Relaxed structures: InS

In InS, every In atom was replaced by B or Al. Each began in the structure of InS, and the atoms and the lattice relaxed within its symmetry.

AlS (R-3m), relaxed in r2SCAN+rVV10 (VASP):
{"group": "R-3m", "cell": {"a": 3.57, "c": 23.731}, "sites": [["Al", "6c", 0, 0, 0.0544], ["S", "6c", 0, 0, 0.2349]]}
